Relaxed surfaces of Ba4Cu3Si20 (Pm-3n)

Miller indices refer to the conventional cell with roughly a = 10.3 Å. A slab's termination, or an adsorbate's site, needn't be the most stable one. Unless it was free, the lattice is the bulk crystal's, which may come from another functional.

A (111) slab (16 Ba, 12 Cu and 80 Si atoms), relaxed in r2SCAN with the first 45 atoms held:
108
Lattice="14.6112 0 0 7.3056 12.6536 0 0 0 28.344" pbc="T T F"
Si 2.686 1.551 12.286
Si 11.925 1.551 12.286
Si 15.485 3.133 12.335
Si 7.306 9.552 12.286
Si 9.582 10.33 12.335
Si 18.766 11.844 12.335
Ba 12.785 5.272 12.681
Cu 16.438 5.272 12.681
Cu 10.958 8.436 12.681
Ba 18.264 8.436 12.681
Ba 12.785 11.599 12.681
Cu 16.438 11.599 12.681
Si 8.179 1.085 13.027
Si 4.155 5.028 13.027
Si 9.582 6.541 13.027
Si 4.62 2.667 13.076
Si 9.991 2.667 13.076
Si 7.306 7.319 13.076
Si 13.737 2.124 13.762
Si 20.514 10.835 13.762
Si 9.582 12.348 13.762
Si 14.611 8.436 13.865
Ba 7.306 4.218 14.172
Si 0 0 14.479
Si 15.485 6.311 14.582
Si 12.335 8.741 14.582
Si 16.014 10.255 14.582
Si 7.306 1.116 15.269
Si 5.029 1.895 15.317
Si 10.456 3.408 15.317
Si 4.62 5.769 15.269
Si 9.991 5.769 15.269
Si 6.432 7.351 15.317
Cu 3.653 0 15.663
Ba 10.958 0 15.663
Ba 1.826 3.163 15.663
Cu 12.785 3.163 15.663
Cu 5.479 9.49 15.663
Ba 9.132 9.49 15.663
Si 13.737 5.303 16.009
Si 17.762 9.246 16.009
Si 12.335 10.759 16.009
Si 11.925 6.885 16.058
Si 17.297 6.885 16.058
Si 14.611 11.537 16.058
Ba 14.611 8.436 8.103
Si 0 0 8.205
Si 12.339 0.339 8.584
Si 1.43 1.798 8.584
Si 8.148 10.517 8.584
Si 12.272 6.187 9.365
Si 17.728 7.534 9.365
Si 13.833 11.586 9.365
Si 14.385 5.372 9.586
Si 17.378 9.772 9.586
Si 12.071 10.163 9.586
Ba 9.226 0.981 9.858
Ba 3.542 4.173 9.858
Ba 9.149 7.5 9.858
Si 3.132 0.825 9.99
Cu 5.474 0.897 9.966
Si 12.331 2.3 9.99
Si 14.604 3.061 10.025
Cu 11.098 4.292 9.966
Cu 5.345 7.465 9.966
Si 6.454 9.529 9.99
Si 9.96 11.129 10.025
Si 19.269 11.117 10.025
Si 7.306 4.218 10.805
Si 15.978 6.656 10.762
Si 12.386 8.142 10.762
Si 15.469 10.51 10.762
Ba 0 0 11.266
Si 14.611 8.436 11.517
Si 6.484 2.147 11.636
Si 9.51 4.542 11.636
Si 5.923 5.965 11.636
Si 8.692 2.472 16.708
Si 5.101 3.89 16.708
Si 8.124 6.291 16.708
Si 0 0 16.856
Ba 14.611 8.436 17.083
Si 7.306 4.218 17.504
Si 2.218 0.318 17.577
Si 13.227 1.761 17.577
Si 6.472 10.574 17.577
Si 14.63 5.364 18.306
Si 11.941 9.955 18.306
Si 17.262 9.988 18.306
Cu 9.254 0.97 18.387
Cu 3.519 4.154 18.387
Si 16.902 6.142 18.352
Cu 9.144 7.529 18.387
Si 11.479 7.599 18.352
Si 15.452 11.566 18.352
Ba 5.39 0.906 18.536
Ba 11.131 4.215 18.536
Ba 5.395 7.532 18.536
Si 14.814 3.049 18.724
Si 9.845 10.954 18.724
Si 19.175 11.305 18.724
Si 11.49 0.866 18.95
Si 2.31 2.27 18.95
Si 8.117 9.518 18.95
Si 13.196 6.638 19.742
Si 16.875 8.109 19.742
Si 13.762 10.56 19.742
Si 14.611 8.436 20.145

A (110) slab (16 Ba, 12 Cu and 80 Si atoms), relaxed in r2SCAN:
108
Lattice="10.3316 0 0 0 14.6112 0 0 0 30.4112" pbc="T T F"
Ba 2.583 3.653 8.312
Si 5.209 1.462 8.483
Si 10.289 5.844 8.483
Si 3.321 0.075 8.821
Si 1.845 7.231 8.821
Si 6.939 0.034 9.053
Si 8.558 7.271 9.053
Si 1.034 9.378 9.234
Si 9 9.536 9.215
Si 6.497 12.381 9.215
Si 4.132 12.539 9.234
Cu 2.583 10.958 9.422
Ba 5.309 9.148 9.784
Ba 10.189 12.769 9.784
Cu 0.036 1.796 10.112
Cu 5.129 5.51 10.112
Si 5.226 3.195 10.162
Si 10.271 4.11 10.162
Si 2.044 0.83 10.677
Si 8.348 0.86 10.736
Si 7.149 6.445 10.736
Si 3.122 6.476 10.677
Si 1.885 9.967 11.507
Si 8.419 9.978 11.495
Si 3.281 11.95 11.507
Si 7.079 11.938 11.495
Ba 5.132 0.023 11.601
Si 3.3 2.705 11.572
Si 7.065 2.696 11.589
Si 1.866 4.6 11.572
Si 8.433 4.61 11.589
Ba 0.033 7.282 11.601
Si 3.226 8.213 12.428
Si 7.121 8.201 12.449
Si 1.939 13.704 12.428
Si 8.376 13.716 12.449
Si 10.31 10.464 12.896
Si 5.187 11.453 12.896
Ba 0.025 1.815 13.435
Ba 5.14 5.49 13.435
Cu 5.174 9.149 13.374
Cu 10.324 12.767 13.374
Si 3.919 2.266 13.847
Si 6.399 2.264 13.846
Si 1.247 5.04 13.847
Si 9.099 5.041 13.846
Si 1.913 7.327 14.238
Si 8.444 7.325 14.243
Si 3.253 14.589 14.238
Si 7.054 14.592 14.243
Si 0.004 8.74 14.689
Si 5.162 13.177 14.689
Ba 2.583 10.958 15.129
Cu 2.583 3.653 15.209
Cu 7.749 3.653 15.202
Ba 7.749 10.958 15.282
Si 5.17 8.74 15.722
Si 10.328 13.177 15.722
Si 3.278 7.325 16.168
Si 7.079 7.327 16.173
Si 1.888 14.592 16.168
Si 8.419 14.589 16.173
Si 1.233 2.264 16.565
Si 9.085 2.266 16.564
Si 3.933 5.041 16.565
Si 6.413 5.04 16.564
Ba 5.191 1.815 16.977
Ba 10.306 5.49 16.977
Cu 0.008 9.149 17.038
Cu 5.158 12.767 17.038
Si 5.145 10.464 17.515
Si 0.021 11.453 17.515
Si 1.956 8.201 17.962
Si 8.392 8.213 17.983
Si 3.21 13.716 17.962
Si 7.105 13.704 17.983
Ba 10.298 0.023 18.81
Si 1.899 2.696 18.822
Si 8.466 2.705 18.839
Si 3.267 4.61 18.822
Si 7.032 4.6 18.839
Ba 5.199 7.282 18.81
Si 3.253 9.978 18.916
Si 7.051 9.967 18.904
Si 1.913 11.938 18.916
Si 8.447 11.95 18.904
Si 7.21 0.83 19.734
Si 3.182 0.86 19.675
Si 1.983 6.445 19.675
Si 8.288 6.476 19.734
Si 0.06 3.195 20.249
Si 5.105 4.11 20.249
Cu 5.202 1.796 20.299
Cu 10.295 5.51 20.299
Ba 0.143 9.148 20.627
Ba 5.023 12.769 20.627
Cu 7.749 10.958 20.989
Si 6.199 9.378 21.178
Si 3.834 9.536 21.197
Si 1.332 12.381 21.197
Si 9.298 12.539 21.178
Si 1.774 0.034 21.358
Si 3.392 7.271 21.358
Si 8.487 0.075 21.59
Si 7.01 7.231 21.59
Si 0.043 1.462 21.928
Si 5.123 5.844 21.928
Ba 7.749 3.653 22.099

A (211) slab (24 Ba, 18 Cu and 120 Si atoms), relaxed in r2SCAN with the first 54 atoms held:
162
Lattice="14.6112 0 0 0 17.8949 0 0 0 27.9491" pbc="T T F"
Si 10.456 7.802 12.118
Si 4.155 16.75 12.118
Si 13.737 1.837 12.393
Si 0 4.079 12.424
Ba 1.826 7.456 12.362
Cu 12.785 7.456 12.362
Si 0.874 10.785 12.393
Si 0 13.026 12.424
Cu 1.826 16.404 12.362
Ba 12.785 16.404 12.362
Si 4.62 1.097 12.859
Si 9.991 1.097 12.859
Si 4.62 10.044 12.859
Si 9.991 10.044 12.859
Si 8.708 6.375 13.127
Si 5.903 15.323 13.127
Si 2.277 4.128 13.203
Si 12.335 13.075 13.203
Si 0.874 0.41 13.402
Si 8.179 2.572 13.432
Si 13.737 9.358 13.402
Si 6.432 11.52 13.432
Si 5.029 7.802 13.631
Si 9.582 16.75 13.631
Si 13.208 5.555 13.707
Si 1.403 14.502 13.707
Si 2.686 1.886 13.975
Si 11.925 1.886 13.975
Si 2.686 10.833 13.975
Si 11.925 10.833 13.975
Si 6.432 1.145 14.441
Si 7.306 7.851 14.409
Si 8.179 10.093 14.441
Si 7.306 16.798 14.409
Ba 5.479 4.474 14.471
Cu 9.132 4.474 14.471
Cu 5.479 13.421 14.471
Ba 9.132 13.421 14.471
Si 11.461 4.128 14.716
Si 3.15 13.075 14.716
Si 2.277 5.555 15.22
Si 12.335 14.502 15.22
Ba 0 2.982 15.526
Si 0 6.272 15.526
Cu 3.653 7.456 15.526
Ba 10.958 7.456 15.526
Si 0 8.64 15.526
Ba 0 11.93 15.526
Si 0 15.219 15.526
Ba 3.653 16.404 15.526
Cu 10.958 16.404 15.526
Si 0 17.588 15.526
Si 12.335 0.41 15.831
Si 2.277 9.358 15.831
Si 11.501 4.765 8.008
Si 3.11 13.713 8.008
Si 6.528 7.809 8.147
Si 8.083 16.757 8.147
Cu 9.264 4.478 8.399
Cu 5.347 13.425 8.399
Si 7.247 0.979 8.458
Ba 5.498 4.591 8.473
Si 7.365 9.926 8.458
Ba 9.113 13.538 8.473
Si 2.591 7.052 8.938
Si 12.02 16 8.938
Si 4.987 1.235 9.005
Si 11.953 6.777 8.97
Si 9.624 10.183 9.005
Si 2.658 15.724 8.97
Si 13.095 3.536 9.124
Si 8.238 6.429 9.121
Si 1.516 12.484 9.124
Si 6.373 15.377 9.121
Si 0.947 8.583 9.323
Si 13.664 17.53 9.323
Si 8.72 2.494 9.446
Si 5.891 11.442 9.446
Si 4.676 7.876 9.661
Si 10.029 7.916 9.721
Si 9.935 16.824 9.661
Si 4.582 16.864 9.721
Si 2.309 4.983 9.798
Si 12.302 13.931 9.798
Ba 1.779 1.587 10.234
Cu 12.833 1.557 10.218
Si 0.02 4.943 10.205
Si 13.863 7.173 10.225
Cu 1.778 10.504 10.218
Ba 12.832 10.534 10.234
Si 14.591 13.89 10.205
Si 0.748 16.12 10.225
Si 10.503 1.129 10.431
Si 4.108 10.076 10.431
Si 5.093 2.57 11.059
Si 9.518 11.517 11.059
Si 7.37 3.276 11.28
Si 7.378 5.661 11.264
Si 7.241 12.224 11.28
Si 7.233 14.608 11.264
Ba 7.321 8.905 11.369
Ba 7.29 17.853 11.369
Ba 10.811 4.36 11.488
Cu 3.778 4.456 11.453
Ba 3.8 13.307 11.488
Cu 10.834 13.404 11.453
Si 5.102 6.396 11.567
Si 9.509 15.343 11.567
Si 3.173 1.824 16.299
Si 11.438 10.771 16.299
Ba 9.114 1.33 16.363
Ba 5.497 10.277 16.363
Cu 5.52 1.515 16.576
Si 8.233 4.844 16.627
Si 7.281 7.017 16.627
Cu 9.092 10.462 16.576
Si 6.378 13.791 16.627
Si 7.331 15.964 16.627
Si 2.721 4.04 17.085
Si 11.922 4.159 17.101
Si 11.89 12.987 17.085
Si 2.689 13.106 17.101
Si 1.365 0.508 17.327
Si 13.246 9.456 17.327
Si 5.024 6.912 17.429
Si 9.587 15.859 17.429
Si 6.613 3.351 17.615
Si 7.998 12.298 17.615
Si 13.744 5.578 17.7
Si 0.867 14.526 17.7
Si 12.261 1.872 17.86
Si 8.547 8.549 17.936
Si 2.35 10.82 17.86
Si 6.064 17.496 17.936
Si 4.728 4.678 18.174
Si 10.016 5.068 18.208
Si 9.884 13.625 18.174
Si 4.595 14.015 18.208
Cu 12.567 7.504 18.423
Cu 2.044 16.451 18.423
Ba 1.799 7.442 18.538
Ba 12.812 16.389 18.538
Si 14.573 1.961 18.55
Si 0.038 10.909 18.55
Si 0.861 4.133 18.659
Si 13.75 13.081 18.659
Si 10.32 7.311 18.993
Si 4.291 16.258 18.993
Cu 10.338 1.467 19.206
Cu 4.273 10.414 19.206
Ba 3.805 1.603 19.449
Si 8.039 2.628 19.446
Ba 10.806 10.55 19.449
Si 6.572 11.575 19.446
Si 7.772 0.335 19.49
Si 4.823 8.164 19.456
Si 6.839 9.283 19.49
Si 9.788 17.111 19.456
Ba 7.302 5.901 19.914
Ba 7.309 14.849 19.914
Si 10.039 3.589 20.107
Si 4.573 12.537 20.107

A (100) slab (8 Ba, 6 Cu and 40 Si atoms), relaxed in r2SCAN with the first 21 atoms held:
54
Lattice="10.3316 0 0 0 10.3316 0 0 0 24.8959" pbc="T T F"
Si 0 3.22 10.594
Si 0 7.112 10.594
Ba 0 0 11.83
Si 3.22 1.236 11.83
Si 7.112 1.236 11.83
Cu 5.166 2.583 11.83
Ba 2.583 5.166 11.83
Ba 7.749 5.166 11.83
Cu 5.166 7.749 11.83
Si 3.22 9.096 11.83
Si 7.112 9.096 11.83
Si 0 3.22 13.066
Si 0 7.112 13.066
Si 1.899 1.899 13.729
Si 8.432 1.899 13.729
Si 1.899 8.432 13.729
Si 8.432 8.432 13.729
Si 5.166 3.93 13.776
Si 5.166 6.402 13.776
Ba 5.166 0 14.413
Cu 0 5.166 14.413
Si 1.97 5.166 8.428
Si 8.361 5.166 8.428
Si 1.145 0 8.747
Si 9.186 0 8.747
Si 3.288 3.319 8.663
Si 7.044 3.319 8.663
Si 3.288 7.013 8.663
Si 7.044 7.013 8.663
Ba 5.166 0 9.235
Cu 0 5.166 9.438
Si 1.927 1.894 9.917
Si 8.404 1.894 9.917
Si 5.166 3.964 9.862
Si 5.166 6.367 9.862
Si 1.927 8.437 9.917
Si 8.404 8.437 9.917
Si 1.231 0 15.066
Si 9.101 0 15.066
Si 3.329 3.241 15.102
Si 7.003 3.241 15.102
Si 3.329 7.091 15.102
Si 7.003 7.091 15.102
Si 2.007 5.166 15.503
Si 8.325 5.166 15.503
Ba 0 2.701 16.64
Ba 0 7.631 16.64
Cu 2.722 0 16.85
Cu 7.609 0 16.85
Si 4.008 1.909 16.988
Si 6.324 1.909 16.988
Si 4.008 8.423 16.988
Si 6.324 8.423 16.988
Ba 5.166 5.166 17.148
